Relaxed structures: P-3m1 Mg3Nb6O11(01-12) on F-43m CdS(110)

1 cell of Mg3Nb6O11(01-12) on 3 of CdS(110), with [2-1-10] along [001]; the film is strained by −2.8% and −3.1% in the plane and +2.9% along its normal. The learned potential PET-MAD placed the film on the substrate, for up to three pairs of terminations. DFT then relaxed up to 6 Å on each side of the interface, with the rest of the substrate held and the rest of the film rigid, and the same atoms of each slab alone.

The interface (33 Cd, 24 Mg, 48 Nb, 88 O and 33 S atoms), relaxed in r2SCAN+rVV10:
226
Lattice="0 5.862 0 -12.4352 0 0 0 0 60.48" pbc="T T F"
S -10.355 1.59 6.776
S -6.21 1.59 6.776
S -2.065 1.59 6.776
Cd -12.429 0.443 7.425
Cd -8.283 0.443 7.425
Cd -4.138 0.443 7.425
Cd -10.358 2.965 8.873
Cd -6.213 2.965 8.873
Cd -2.067 2.965 8.873
S -12.43 4.418 9.042
S -8.285 4.418 9.042
S -4.14 4.418 9.042
S -10.359 1.511 11.013
S -6.214 1.511 11.013
S -2.069 1.511 11.013
Cd -12.432 0.048 11.107
Cd -8.287 0.048 11.107
Cd -4.142 0.048 11.107
Cd -10.363 2.931 13.118
Cd -6.218 2.931 13.118
Cd -2.072 2.931 13.118
S -8.29 4.396 13.118
S -4.145 4.396 13.118
S 0 4.396 13.118
Cd -8.29 0 15.19
Cd -4.145 0 15.19
Cd 0 0 15.19
S -10.363 1.466 15.19
S -6.218 1.466 15.19
S -2.072 1.466 15.19
Cd -10.363 2.931 17.263
Cd -6.218 2.931 17.263
Cd -2.072 2.931 17.263
S -8.29 4.396 17.263
S -4.145 4.396 17.263
S 0 4.396 17.263
Cd -8.29 0 19.335
Cd -4.145 0 19.335
Cd 0 0 19.335
S -10.363 1.466 19.335
S -6.218 1.466 19.335
S -2.072 1.466 19.335
Cd -10.363 2.931 21.408
Cd -6.218 2.931 21.408
Cd -2.072 2.931 21.408
S -8.29 4.396 21.408
S -4.145 4.396 21.408
S 0 4.396 21.408
Cd -8.218 0.064 23.386
Cd -0.057 0.101 23.399
S -10.348 1.461 23.442
S -6.145 1.483 23.522
S -2.138 1.508 23.529
Cd -4.124 5.764 23.552
Cd -10.464 3.267 25.197
S -8.258 4.435 25.466
S -0.114 4.584 25.533
Cd -6.199 2.934 25.599
Cd -1.93 2.861 25.661
S -4.086 4.318 25.708
Cd -8.626 0.575 26.909
S -10.782 1.749 27.205
Cd -4.193 0.105 27.618
S -6.379 1.441 27.728
S -1.959 1.415 27.825
Cd -12.264 5.569 27.862
O -1.656 4.314 28.757
O -9.06 5.712 29.138
Nb -2.957 3.071 29.326
O -9.053 2.816 29.546
O -4.41 4.419 29.5
Nb -10.511 1.305 29.681
Mg -7.241 0.079 29.765
O -4.211 1.655 29.786
Nb -10.31 4.37 29.91
O -11.814 2.983 30.046
Mg -5.669 2.937 30.182
Nb -0.692 1.431 30.584
Nb -0.622 4.639 30.557
Mg -3.962 0.028 30.826
O -6.92 4.36 30.878
O -6.889 1.54 30.958
O -2.142 3.058 31.093
O -2.083 0.068 31.299
Nb -8.29 2.927 31.532
O -9.733 1.478 31.788
O -9.743 4.43 31.837
Nb -11.217 0.082 32.076
O -4.944 2.989 32.282
O -4.892 0.031 32.508
O -0.163 1.496 32.624
O -0.153 4.505 32.61
Mg -3.096 2.973 32.847
Nb -6.336 1.614 32.945
Nb -6.352 4.334 32.914
Mg -1.453 0.051 33.31
O -7.665 0.037 33.381
Nb -8.99 1.599 33.84
Mg -12.266 3.006 33.878
Nb -8.985 4.333 33.852
O -2.752 1.452 34.005
O -2.746 4.496 34.004
O -10.471 0.035 34.191
O -10.402 2.969 34.463
Nb -4.142 0.033 34.578
O -5.589 1.508 34.921
O -5.589 4.438 34.925
Nb -7.035 2.98 35.27
O -0.813 0.043 35.391
O -0.772 2.988 35.602
O -8.419 1.562 35.834
O -8.42 4.383 35.84
Mg -11.381 0.038 35.928
Nb -2.207 1.407 36.021
Nb -2.231 4.553 36.027
Mg -9.744 2.971 36.485
O -3.526 2.975 36.483
Nb -4.826 1.395 36.941
Nb -4.851 4.54 36.947
Mg -8.114 0.046 37.04
O -11.067 1.561 37.129
O -11.069 4.382 37.131
O -6.284 2.958 37.367
O -6.246 0.043 37.578
Nb -0.019 2.964 37.697
O -1.466 1.507 38.043
O -1.466 4.439 38.04
Nb -2.912 0.049 38.388
O -9.125 2.974 38.509
O -9.084 0.057 38.721
O -4.297 1.452 38.959
Mg -7.257 2.969 39.047
O -4.296 4.494 38.953
Nb -10.543 1.622 39.146
Nb -10.519 4.338 39.14
O -11.838 0.044 39.602
Mg -5.621 0.04 39.604
Nb -0.727 1.609 40.066
Nb -0.702 4.326 40.06
O -6.946 1.451 40.25
Mg -3.991 2.977 40.159
O -6.944 4.492 40.248
O -2.161 0.027 40.486
O -2.123 2.974 40.697
Nb -8.331 0.033 40.815
O -9.778 1.508 41.159
O -9.778 4.438 41.162
Nb -11.224 2.98 41.507
O -5.002 0.043 41.628
O -4.96 2.988 41.84
O -0.173 1.562 42.072
O -0.174 4.383 42.078
Mg -3.134 0.038 42.166
Nb -6.395 1.407 42.259
Nb -6.42 4.553 42.265
O -7.714 2.975 42.721
Mg -1.497 2.971 42.722
Nb -9.014 1.395 43.179
Nb -9.039 4.54 43.185
Mg -12.303 0.046 43.278
O -2.82 1.561 43.367
O -2.823 4.382 43.369
O -10.473 2.958 43.605
O -10.434 0.043 43.816
Nb -4.208 2.964 43.934
O -5.655 1.507 44.281
O -5.655 4.439 44.278
Nb -7.101 0.049 44.626
O -0.878 2.974 44.747
O -0.837 0.057 44.959
O -8.486 1.452 45.197
O -8.485 4.494 45.19
Mg -11.446 2.969 45.285
Nb -2.297 1.622 45.384
Nb -2.272 4.338 45.378
Mg -9.809 0.04 45.841
O -3.591 0.044 45.84
Nb -4.916 1.609 46.304
Nb -4.891 4.326 46.298
Mg -8.18 2.977 46.397
O -11.135 1.451 46.488
O -11.132 4.492 46.486
O -6.35 0.027 46.724
O -6.311 2.974 46.934
Nb -0.085 0.033 47.053
O -1.531 1.508 47.397
O -1.531 4.438 47.4
Nb -2.978 2.98 47.745
O -9.19 0.043 47.866
O -9.137 2.947 48.083
O -4.371 1.572 48.315
O -4.365 4.39 48.325
Mg -7.318 0.117 48.392
Nb -10.618 1.382 48.476
Nb -10.598 4.522 48.484
O -11.915 2.964 48.979
Mg -5.651 2.966 48.985
Nb -0.795 1.407 49.418
Nb -0.79 4.549 49.402
Mg -4.047 0.069 49.463
O -6.973 4.423 49.556
O -6.922 1.547 49.709
O -2.251 3.003 49.87
O -2.217 0.043 50.097
Nb -8.356 2.956 50.145
O -9.799 1.46 50.451
O -9.877 4.341 50.582
Nb -11.279 5.849 50.879
O -5.03 3.106 51.132
O -4.973 0.18 51.227
O -0.183 1.463 51.484
Nb -6.502 4.455 51.512
O -0.326 4.5 51.504
Mg -3.125 3.277 51.61
Nb -6.563 1.797 51.822
Mg -1.536 0.119 52.038
Nb -9.27 1.384 52.345
O -7.72 0.039 52.435
Mg -12.054 3.016 52.454
Nb -8.997 4.163 52.466
O -2.69 1.676 52.706
Nb -4.129 0.506 52.914
O -2.98 4.807 52.879
O -10.465 5.628 52.919
O -10.329 2.771 53.247
O -5.55 1.341 53.708

The strained slab of P-3m1 Mg3Nb6O11(01-12) alone (24 Mg, 48 Nb and 88 O atoms), relaxed in r2SCAN+rVV10:
160
Lattice="0 5.862 0 -12.4352 0 0 0 0 38.4" pbc="T T F"
O -1.643 4.28 6.607
O -9.269 5.769 7.147
O -4.155 1.912 7.452
O -9.131 2.808 7.515
Nb -3.032 3.473 7.457
O -4.444 4.652 7.692
O -11.922 2.997 7.828
Nb -10.598 1.307 7.876
Mg -7.56 0.099 7.99
Nb -10.403 4.391 7.98
Mg -5.614 3.073 8.317
Nb -0.601 4.841 8.499
Mg -4.015 0.399 8.776
O -6.805 1.595 8.869
Nb -0.613 1.611 8.873
O -6.952 4.403 8.9
O -2.188 3.247 9.128
O -2.104 0.27 9.28
Nb -8.281 2.943 9.549
O -9.669 1.448 9.789
O -9.743 4.415 9.869
Nb -11.208 0.064 10.176
O -4.913 2.995 10.253
O -4.877 0.088 10.509
O -0.218 4.532 10.616
O -0.14 1.498 10.841
Mg -3.102 3.032 10.913
Nb -6.335 1.642 10.971
Nb -6.342 4.356 10.952
O -7.643 0.054 11.392
Mg -1.473 0.069 11.368
Nb -8.966 1.622 11.873
Nb -8.959 4.339 11.879
O -2.761 1.49 12.043
Mg -12.25 3.093 11.955
O -2.749 4.532 12.049
O -10.428 0.039 12.257
O -10.392 2.99 12.505
Nb -4.143 0.063 12.616
O -5.59 1.538 12.959
O -5.59 4.468 12.962
Nb -7.036 3.01 13.307
O -0.813 0.073 13.428
O -0.772 3.018 13.64
O -8.42 1.592 13.871
O -8.421 4.412 13.878
Mg -11.381 0.068 13.966
Nb -2.207 1.437 14.059
Nb -2.232 4.583 14.065
Mg -9.744 3.001 14.523
O -3.526 3.004 14.521
Nb -4.826 1.425 14.979
Nb -4.851 4.57 14.985
Mg -8.115 0.076 15.078
O -11.067 1.591 15.167
O -11.069 4.411 15.169
O -6.285 2.988 15.405
O -6.246 0.073 15.616
Nb -0.02 2.994 15.734
O -1.467 1.537 16.081
O -1.466 4.469 16.078
Nb -2.913 0.079 16.426
O -9.125 3.004 16.547
O -9.084 0.087 16.759
O -4.298 1.482 16.997
O -4.297 4.523 16.99
Mg -7.258 2.999 17.085
Nb -10.544 1.652 17.184
Nb -10.519 4.368 17.178
O -11.838 0.073 17.64
Mg -5.621 0.07 17.641
Nb -0.728 1.639 18.104
Nb -0.703 4.356 18.098
Mg -3.992 3.007 18.197
O -6.946 1.48 18.288
O -6.944 4.522 18.286
O -2.161 0.057 18.524
O -2.123 3.004 18.735
Nb -8.332 0.063 18.853
O -9.778 1.538 19.197
O -9.779 4.468 19.2
Nb -11.225 3.01 19.545
O -5.002 0.073 19.666
O -4.961 3.018 19.878
O -0.174 1.592 20.109
O -0.174 4.412 20.116
Mg -3.135 0.068 20.204
Nb -6.396 1.437 20.297
Nb -6.421 4.583 20.303
O -7.715 3.004 20.759
Mg -1.498 3.001 20.76
Nb -9.015 1.425 21.217
Nb -9.04 4.57 21.223
Mg -12.304 0.076 21.316
O -2.821 1.591 21.404
O -2.823 4.411 21.407
O -10.473 2.988 21.642
O -10.435 0.073 21.853
Nb -4.209 2.994 21.972
O -5.655 1.537 22.319
O -5.655 4.469 22.316
Nb -7.102 0.079 22.664
O -0.879 3.004 22.785
O -0.838 0.087 22.997
O -8.486 1.482 23.235
O -8.486 4.523 23.228
Mg -11.447 2.999 23.323
Nb -2.297 1.652 23.422
Nb -2.273 4.368 23.415
Mg -9.81 0.07 23.879
O -3.592 0.073 23.878
Nb -4.917 1.639 24.341
Nb -4.892 4.356 24.336
Mg -8.181 3.007 24.435
O -11.135 1.48 24.526
O -11.133 4.522 24.523
O -6.35 0.057 24.761
O -6.312 3.004 24.972
Nb -0.085 0.063 25.091
O -1.532 1.538 25.434
O -1.532 4.468 25.438
Nb -2.978 3.01 25.783
O -9.191 0.073 25.904
O -9.137 2.977 26.121
Mg -7.319 0.147 26.43
O -4.372 1.602 26.353
O -4.365 4.42 26.363
Nb -10.619 1.412 26.514
Nb -10.598 4.551 26.522
O -11.916 2.994 27.016
Mg -5.652 2.996 27.023
Nb -0.79 4.579 27.44
Mg -4.047 0.099 27.501
Nb -0.796 1.436 27.456
O -6.974 4.453 27.594
O -6.922 1.577 27.747
O -2.252 3.033 27.908
O -2.217 0.072 28.135
Nb -8.357 2.986 28.183
O -9.799 1.49 28.489
O -9.877 4.371 28.619
Nb -11.279 0.017 28.917
O -5.03 3.136 29.169
O -4.974 0.21 29.265
O -0.184 1.493 29.522
Nb -6.502 4.485 29.549
O -0.327 4.53 29.541
Mg -3.126 3.306 29.648
Nb -6.564 1.827 29.86
Mg -1.536 0.149 30.076
Nb -9.27 1.414 30.383
O -7.721 0.069 30.473
Mg -12.055 3.046 30.491
Nb -8.997 4.193 30.504
O -2.69 1.706 30.744
O -2.981 4.837 30.917
Nb -4.129 0.536 30.952
O -10.466 5.658 30.957
O -10.33 2.801 31.285
O -5.551 1.371 31.746
